Relaxed structures: Pmmn CuTe(001) on P42/mnm GeO2(100)

3 cells of CuTe(001) on 3 of GeO2(100), with [110] along [01-1]; the film is strained by +3.8% and −4.3% in the plane and −0.1% along its normal. The learned potential PET-MAD placed the film on the substrate, for up to three pairs of terminations. DFT then relaxed up to 6 Å on each side of the interface, with the rest of the substrate held and the rest of the film rigid, and the same atoms of each slab alone.

The strained slab of Pmmn CuTe(001) alone (12 Cu and 12 Te atoms), relaxed in r2SCAN+rVV10:
24
Lattice="2.8753 4.3996 0 -5.7505 4.3996 0 0 0 24" pbc="T T F"
Te -3.394 2.891 6.634
Te 0.44 4.358 6.634
Te -4.352 5.824 6.634
Cu -0.518 0.69 8.226
Cu -1.476 3.623 8.226
Cu -2.435 6.556 8.226
Cu 0.92 2.89 8.862
Cu -3.872 4.357 8.862
Cu -0.039 5.823 8.862
Te -0.997 2.157 10.453
Te -1.955 5.09 10.453
Te -2.913 8.024 10.453
Te -3.392 2.891 13.529
Te 0.441 4.357 13.529
Te -4.351 5.824 13.529
Cu -0.515 0.702 15.127
Cu -1.473 3.635 15.127
Cu -2.431 6.568 15.127
Cu 0.915 2.891 15.76
Cu -3.877 4.357 15.76
Cu -0.043 5.824 15.76
Te -1.003 2.151 17.367
Te -1.962 5.084 17.367
Te -2.92 8.017 17.367
